Relaxed crystal structures

Cs3MgH5 (I4/mcm), relaxed in r2SCAN:
{"group": "I4/mcm", "cell": {"a": 8.322, "c": 12.781}, "sites": [["Cs", "4a", 0, 0, 0.25], ["Cs", "8h", 0.6791, 0.1791, 0], ["Mg", "4b", 0, 0.5, 0.25], ["H", "4c", 0, 0, 0], ["H", "16l", 0.1256, 0.6256, 0.1627]]}

Cs3CaH5 (P4/mmm), relaxed in r2SCAN:
{"group": "P4/mmm", "cell": {"a": 4.58, "c": 10.935}, "sites": [["Ca", "1a", 0, 0, 0], ["Cs", "2h", 0.5, 0.5, 0.2095], ["Cs", "1b", 0, 0, 0.5], ["H", "2f", 0, 0.5, 0], ["H", "2g", 0, 0, 0.2108], ["H", "1d", 0.5, 0.5, 0.5]]}

K3MgH5 (P4/mmm), relaxed in r2SCAN:
{"group": "P4/mmm", "cell": {"a": 4.008, "c": 9.592}, "sites": [["Mg", "1a", 0, 0, 0], ["K", "2h", 0.5, 0.5, 0.2033], ["K", "1b", 0, 0, 0.5], ["H", "2f", 0, 0.5, 0], ["H", "2g", 0, 0, 0.2087], ["H", "1d", 0.5, 0.5, 0.5]]}

K3CaH5 (P4/mbm), relaxed in r2SCAN:
{"group": "P4/mbm", "cell": {"a": 6.072, "c": 10.017}, "sites": [["K", "2a", 0, 0, 0], ["K", "4f", 0, 0.5, 0.2798], ["Ca", "2b", 0, 0, 0.5], ["H", "2d", 0, 0.5, 0], ["H", "4e", 0, 0, 0.2693], ["H", "4h", 0.1997, 0.6997, 0.5]]}

Na3BaH5 (Cmcm), relaxed in r2SCAN:
{"group": "Cmcm", "cell": {"a": 3.639, "b": 11.251, "c": 14.025}, "sites": [["Na", "4a", 0, 0, 0], ["Na", "8f", 0, 0.2736, 0.1011], ["Ba", "4c", 0, 0.5328, 0.25], ["H", "4c", 0, 0.1994, 0.25], ["H", "8f", 0, 0.3636, 0.5591], ["H", "8f", 0, 0.0828, 0.6424]]}

Ba3SnH5 (R-3m), relaxed in r2SCAN:
{"group": "R-3m", "cell": {"a": 4.541, "c": 71.852}, "sites": [["Ba", "6c", 0, 0, 0.0406], ["Ba", "6c", 0, 0, 0.4243], ["Ba", "6c", 0, 0, 0.8081], ["Sn", "6c", 0, 0, 0.6749], ["H", "6c", 0, 0, 0.0782], ["H", "6c", 0, 0, 0.3864], ["H", "6c", 0, 0, 0.4624], ["H", "6c", 0, 0, 0.7699], ["H", "6c", 0, 0, 0.8462]]}

Na3MgH5 (P4/mbm), relaxed in r2SCAN:
{"group": "P4/mbm", "cell": {"a": 5.165, "c": 8.541}, "sites": [["Na", "2a", 0, 0, 0], ["Na", "4f", 0, 0.5, 0.2768], ["Mg", "2b", 0, 0, 0.5], ["H", "2d", 0, 0.5, 0], ["H", "4e", 0, 0, 0.2642], ["H", "4h", 0.1882, 0.6882, 0.5]]}

Li3MgH5 (P4/mbm), relaxed in r2SCAN:
{"group": "P4/mbm", "cell": {"a": 4.902, "c": 7.429}, "sites": [["Li", "2a", 0, 0, 0], ["Li", "4f", 0, 0.5, 0.264], ["Mg", "2b", 0, 0, 0.5], ["H", "2d", 0, 0.5, 0], ["H", "4e", 0, 0, 0.2416], ["H", "4h", 0.1613, 0.6613, 0.5]]}
